Relaxed structures from a DFT study of NEt3 adsorbed on W(110), with half a layer of O in threefold hollows (2×1)

They can include metastable forms and reference structures, such as a clean host or a free molecule. Learned potentials proposed many of the starting structures, and made any amorphous part.

A slab (C6H15NO8W64), relaxed in r2SCAN+rVV10 with the first 32 atoms held:
94
Lattice="10.9511 0 0 -3.6504 10.3248 0 0 0 29" pbc="T T F"
W 0.913 1.291 5
W 3.65 1.291 5
W 6.388 1.291 5
W 9.126 1.291 5
W 0 3.872 5
W 2.738 3.872 5
W 5.476 3.872 5
W 8.213 3.872 5
W -0.913 6.453 5
W 1.825 6.453 5
W 4.563 6.453 5
W 7.301 6.453 5
W -1.825 9.034 5
W 0.913 9.034 5
W 3.65 9.034 5
W 6.388 9.034 5
W 0 0 7.235
W 2.738 0 7.235
W 5.476 0 7.235
W 8.213 0 7.235
W -0.913 2.581 7.235
W 1.825 2.581 7.235
W 4.563 2.581 7.235
W 7.301 2.581 7.235
W -1.825 5.162 7.235
W 0.913 5.162 7.235
W 3.65 5.162 7.235
W 6.388 5.162 7.235
W -2.738 7.744 7.235
W 0 7.744 7.235
W 2.738 7.744 7.235
W 5.476 7.744 7.235
W 0.905 1.298 9.497
W 3.637 1.3 9.464
W 6.381 1.302 9.5
W 9.109 1.303 9.458
W -0.009 3.881 9.497
W 2.72 3.883 9.459
W 5.466 3.884 9.499
W 8.195 3.888 9.454
W -0.922 6.462 9.496
W 1.806 6.464 9.46
W 4.55 6.465 9.503
W 7.281 6.466 9.46
W -1.833 9.042 9.498
W 0.897 9.048 9.468
W 3.637 9.048 9.503
W 6.369 9.044 9.459
W 5.361 0.076 11.706
W 10.847 0.084 11.661
W 1.842 2.555 11.716
W 7.316 2.559 11.705
W 4.465 2.672 11.657
W 9.944 2.667 11.657
W 0.925 5.133 11.712
W 6.399 5.141 11.717
W 3.552 5.245 11.67
W 9.024 5.243 11.658
W 0.017 7.719 11.721
W 5.487 7.719 11.721
W 2.64 7.825 11.661
W 8.105 7.825 11.661
W -0.913 10.298 11.708
W 4.58 10.301 11.709
O 1.335 0.903 12.864
O 6.869 0.934 12.865
O 0.426 3.485 12.86
O 5.906 3.488 12.861
O -0.502 6.048 12.857
O 4.979 6.068 12.869
O -1.407 8.643 12.859
O 4.072 8.653 12.869
H 1.03 10.315 13.836
H 0.98 7.95 13.987
H 2.411 9.993 14.914
H -1.225 10.058 14.881
H 5.545 2.017 14.982
C 1.359 10.276 14.956
C 0.94 7.937 15.115
H 2.461 6.426 15.196
H 3.84 1.744 15.336
H 3.115 8.053 15.292
H 0.154 7.232 15.371
H -1.862 7.738 15.424
C 4.847 1.356 15.494
C 2.283 7.423 15.608
N 0.6 9.255 15.59
C -0.813 9.606 15.794
C -1.703 8.459 16.226
H -2.679 8.862 16.5
H 2.818 0.058 16.562
H 5.066 1.378 16.564
H 2.285 7.356 16.697
H -1.298 7.938 17.096

A slab (C6H15NO8W64), relaxed in r2SCAN+rVV10 with the first 32 atoms held:
94
Lattice="10.9511 0 0 -3.6504 10.3248 0 0 0 29" pbc="T T F"
W 0.913 1.291 5
W 3.65 1.291 5
W 6.388 1.291 5
W 9.126 1.291 5
W 0 3.872 5
W 2.738 3.872 5
W 5.476 3.872 5
W 8.213 3.872 5
W -0.913 6.453 5
W 1.825 6.453 5
W 4.563 6.453 5
W 7.301 6.453 5
W -1.825 9.034 5
W 0.913 9.034 5
W 3.65 9.034 5
W 6.388 9.034 5
W 0 0 7.235
W 2.738 0 7.235
W 5.476 0 7.235
W 8.213 0 7.235
W -0.913 2.581 7.235
W 1.825 2.581 7.235
W 4.563 2.581 7.235
W 7.301 2.581 7.235
W -1.825 5.162 7.235
W 0.913 5.162 7.235
W 3.65 5.162 7.235
W 6.388 5.162 7.235
W -2.738 7.744 7.235
W 0 7.744 7.235
W 2.738 7.744 7.235
W 5.476 7.744 7.235
W 0.902 1.301 9.5
W 3.632 1.301 9.46
W 6.379 1.3 9.498
W 9.109 1.302 9.461
W -0.013 3.883 9.501
W 2.72 3.882 9.456
W 5.467 3.882 9.498
W 8.197 3.885 9.466
W -0.924 6.462 9.506
W 1.807 6.467 9.456
W 4.556 6.462 9.495
W 7.286 6.462 9.466
W -1.835 9.044 9.5
W 0.895 9.049 9.46
W 3.641 9.044 9.498
W 6.371 9.045 9.458
W 5.375 0.084 11.665
W 10.853 0.08 11.665
W 1.841 2.554 11.71
W 7.305 2.556 11.706
W 4.457 2.662 11.661
W 9.934 2.658 11.668
W 0.931 5.14 11.703
W 6.402 5.136 11.723
W 3.547 5.247 11.652
W 9.017 5.233 11.699
W 0.015 7.721 11.712
W 5.492 7.723 11.711
W 2.64 7.83 11.659
W 8.114 7.83 11.662
W -0.899 10.3 11.718
W 4.578 10.3 11.713
O 0.446 3.5 12.849
O 4.975 6.075 12.847
O 1.331 0.907 12.863
O 6.819 0.908 12.86
O 5.894 3.482 12.857
O -0.467 6.078 12.861
O -1.398 8.648 12.863
O 4.074 8.65 12.856
H 9.099 2.503 14.081
H -0.593 4.647 14.817
H 5.579 5.31 14.78
H -1.695 6.692 14.763
H 7.521 6.799 14.99
H -0.427 2.269 15.105
C 9.517 2.685 15.087
N 8.31 4.877 15.072
H 7.002 3.27 15.241
C -1.393 4.171 15.385
C 8.427 6.313 15.363
H 8.894 2.125 15.785
C 7.18 4.219 15.751
C 5.885 5.004 15.776
H 5.098 4.365 16.18
H 5.944 5.893 16.405
H -1.15 4.291 16.454
H 7.475 3.97 16.786
C -2.3 6.698 16.826
H -2.322 7.786 16.914
H -1.33 6.361 17.194
H 7.88 6.295 17.484

A slab (C6H15NO8W64), relaxed in r2SCAN+rVV10 with the first 32 atoms held:
94
Lattice="10.9511 0 0 -3.6504 10.3248 0 0 0 29" pbc="T T F"
W 0.913 1.291 5
W 3.65 1.291 5
W 6.388 1.291 5
W 9.126 1.291 5
W 0 3.872 5
W 2.738 3.872 5
W 5.476 3.872 5
W 8.213 3.872 5
W -0.913 6.453 5
W 1.825 6.453 5
W 4.563 6.453 5
W 7.301 6.453 5
W -1.825 9.034 5
W 0.913 9.034 5
W 3.65 9.034 5
W 6.388 9.034 5
W 0 0 7.235
W 2.738 0 7.235
W 5.476 0 7.235
W 8.213 0 7.235
W -0.913 2.581 7.235
W 1.825 2.581 7.235
W 4.563 2.581 7.235
W 7.301 2.581 7.235
W -1.825 5.162 7.235
W 0.913 5.162 7.235
W 3.65 5.162 7.235
W 6.388 5.162 7.235
W -2.738 7.744 7.235
W 0 7.744 7.235
W 2.738 7.744 7.235
W 5.476 7.744 7.235
W 0.907 1.293 9.503
W 3.635 1.296 9.457
W 6.375 1.302 9.502
W 9.113 1.309 9.463
W -0.004 3.876 9.489
W 2.729 3.878 9.466
W 5.452 3.888 9.483
W 8.186 3.881 9.467
W -0.924 6.467 9.509
W 1.818 6.457 9.457
W 4.544 6.456 9.483
W 7.286 6.466 9.476
W -1.837 9.046 9.501
W 0.899 9.044 9.468
W 3.63 9.052 9.491
W 6.371 9.051 9.464
W 4.479 2.662 11.642
W 5.427 7.782 11.606
W 8.237 0.037 11.709
W 5.379 0.088 11.674
W 10.876 0.064 11.674
W 1.846 2.531 11.703
W 7.318 2.582 11.707
W 9.948 2.689 11.669
W 0.915 5.116 11.677
W 3.559 5.237 11.702
W 6.341 5.218 11.716
W 9.06 5.186 11.671
W 0.019 7.707 11.701
W 2.692 7.785 11.672
W 8.059 7.83 11.715
W -0.894 10.275 11.715
O 4.108 8.698 12.849
O 1.337 0.892 12.869
O 6.801 0.919 12.861
O 0.458 3.457 12.869
O 5.943 3.517 12.862
O -0.431 6.044 12.853
O 7.79 6.117 12.906
O -1.349 8.64 12.875
H 5.186 6.545 14.048
H 3.915 3.169 14.085
H 1.64 5.898 14.072
N 3.599 5.226 14.341
H 2.316 3.609 14.647
H 2.782 7.135 14.559
H 5.645 4.967 14.656
C 3.38 3.818 14.786
C 4.919 5.771 14.777
C 2.466 6.105 14.753
C 3.836 3.403 16.179
C 1.889 5.98 16.16
C 5.058 6.404 16.157
H 1.08 6.709 16.24
H 3.593 2.345 16.299
H 4.916 3.499 16.291
H 1.448 4.997 16.322
H 6.095 6.732 16.253
H 4.43 7.289 16.262
H 3.348 3.952 16.981
H 4.846 5.72 16.976
H 2.604 6.182 16.955

A slab (C6H15NO8W64), relaxed in rev-vdW-DF2 with the first 32 atoms held:
94
Lattice="10.9873 0 0 -3.6624 10.3589 0 0 0 29.0957" pbc="T T F"
W 0.916 1.295 5.017
W 3.662 1.295 5.017
W 6.409 1.295 5.017
W 9.156 1.295 5.017
W 0 3.885 5.017
W 2.747 3.885 5.017
W 5.494 3.885 5.017
W 8.24 3.885 5.017
W -0.916 6.474 5.017
W 1.831 6.474 5.017
W 4.578 6.474 5.017
W 7.325 6.474 5.017
W -1.831 9.064 5.017
W 0.916 9.064 5.017
W 3.662 9.064 5.017
W 6.409 9.064 5.017
W 0 0 7.259
W 2.747 0 7.259
W 5.494 0 7.259
W 8.24 0 7.259
W -0.916 2.59 7.259
W 1.831 2.59 7.259
W 4.578 2.59 7.259
W 7.325 2.59 7.259
W -1.831 5.179 7.259
W 0.916 5.179 7.259
W 3.662 5.179 7.259
W 6.409 5.179 7.259
W -2.747 7.77 7.259
W 0 7.77 7.259
W 2.747 7.77 7.259
W 5.494 7.77 7.259
W 0.907 1.303 9.527
W 3.649 1.306 9.493
W 6.401 1.306 9.529
W 9.139 1.309 9.487
W -0.01 3.893 9.527
W 2.728 3.897 9.488
W 5.483 3.897 9.528
W 8.222 3.903 9.483
W -0.926 6.483 9.525
W 1.812 6.486 9.489
W 4.564 6.486 9.532
W 7.304 6.488 9.489
W -1.841 9.072 9.526
W 0.9 9.079 9.495
W 3.649 9.077 9.531
W 6.39 9.075 9.488
W 5.374 0.082 11.741
W 10.879 0.091 11.7
W 1.843 2.567 11.749
W 7.335 2.573 11.738
W 4.476 2.686 11.695
W 9.972 2.683 11.695
W 0.924 5.154 11.744
W 6.415 5.162 11.75
W 3.558 5.269 11.707
W 9.049 5.267 11.698
W 0.008 7.747 11.745
W 2.642 7.857 11.699
W 8.128 7.857 11.699
W -0.921 10.335 11.739
W 4.589 10.339 11.74
W 5.5 7.748 11.753
O 1.344 0.908 12.91
O 6.891 0.942 12.908
O 0.429 3.5 12.906
O 5.926 3.503 12.906
O -0.498 6.078 12.902
O 4.999 6.091 12.913
O -1.406 8.673 12.903
O 4.089 8.686 12.913
H 1.062 10.337 13.932
H 1.113 7.947 14.108
H -1.209 9.955 14.989
H 2.456 10.077 15.021
H 5.503 2.056 15.079
C 1.385 10.318 15.06
C 1.078 7.949 15.242
H 2.676 6.504 15.359
H 3.254 8.174 15.433
H 3.8 1.714 15.45
H 0.319 7.207 15.513
C 4.83 1.362 15.6
H -1.726 7.608 15.602
N 0.669 9.262 15.699
C 2.444 7.505 15.755
C -0.761 9.545 15.915
C -1.59 8.363 16.389
H 5.06 1.395 16.676
H -2.589 8.727 16.667
H -0.814 10.345 16.671
H 2.441 7.455 16.854
H -1.147 7.881 17.273

A slab (C6H15NO8W64), relaxed in vdW-DF2 with the first 32 atoms held:
94
Lattice="11.2424 0 0 -3.7475 10.5994 0 0 0 29.7714" pbc="T T F"
W 0.937 1.325 5.133
W 3.747 1.325 5.133
W 6.558 1.325 5.133
W 9.369 1.325 5.133
W 0 3.975 5.133
W 2.811 3.975 5.133
W 5.622 3.975 5.133
W 8.431 3.975 5.133
W -0.937 6.625 5.133
W 1.873 6.625 5.133
W 4.684 6.625 5.133
W 7.495 6.625 5.133
W -1.874 9.274 5.133
W 0.937 9.274 5.133
W 3.747 9.274 5.133
W 6.558 9.274 5.133
W 0 0 7.428
W 2.811 0 7.428
W 5.622 0 7.428
W 8.431 0 7.428
W -0.937 2.65 7.428
W 1.873 2.65 7.428
W 4.684 2.65 7.428
W 7.495 2.65 7.428
W -1.874 5.299 7.428
W 0.937 5.299 7.428
W 3.747 5.299 7.428
W 6.558 5.299 7.428
W -2.811 7.95 7.428
W 0 7.95 7.428
W 2.811 7.95 7.428
W 5.622 7.95 7.428
W 3.731 1.337 9.712
W 9.35 1.34 9.709
W 2.792 3.987 9.711
W 8.412 3.992 9.71
W 1.855 6.637 9.71
W 7.474 6.638 9.712
W 0.92 9.289 9.713
W 6.539 9.287 9.711
W 0.929 1.334 9.753
W 6.55 1.335 9.755
W -0.008 3.985 9.753
W 5.612 3.986 9.755
W -0.945 6.634 9.751
W 4.674 6.636 9.756
W -1.883 9.284 9.75
W 3.739 9.285 9.753
W 5.494 0.084 11.991
W 11.124 0.093 11.974
W 1.903 2.62 12.027
W 7.524 2.623 12.023
W 4.569 2.742 11.976
W 10.191 2.744 11.972
W 0.963 5.267 12.023
W 6.583 5.27 12.031
W 3.63 5.389 11.978
W 9.25 5.391 11.977
W 0.019 7.916 12.012
W 5.648 7.919 12.027
W 2.688 8.033 11.977
W 8.31 8.041 11.975
W -0.917 10.569 12.018
W 4.713 10.571 12.018
O 1.378 0.92 13.185
O 7.022 0.941 13.181
O 0.439 3.572 13.184
O 6.059 3.57 13.187
O -0.494 6.222 13.183
O 5.119 6.221 13.191
O -1.431 8.873 13.179
O 4.197 8.883 13.181
H 1.221 10.092 14.527
H 2.082 7.671 14.745
H -0.438 7.93 15.512
H 2.694 10.214 15.482
C 1.612 10.142 15.582
H 5.198 1.691 15.681
C 2.117 7.755 15.857
H 4.105 8.679 15.921
H 4.109 6.922 15.957
C 4.83 0.826 16.239
H 3.739 0.874 16.247
H 1.652 6.844 16.238
C 3.581 7.809 16.318
N 1.293 8.901 16.289
H -0.731 9.486 16.27
C -0.156 8.565 16.364
H 5.188 0.899 17.268
H 3.632 7.833 17.408
H -1.587 7.625 17.694
C -0.522 7.869 17.685
H 0.035 6.939 17.818
H -0.304 8.52 18.534
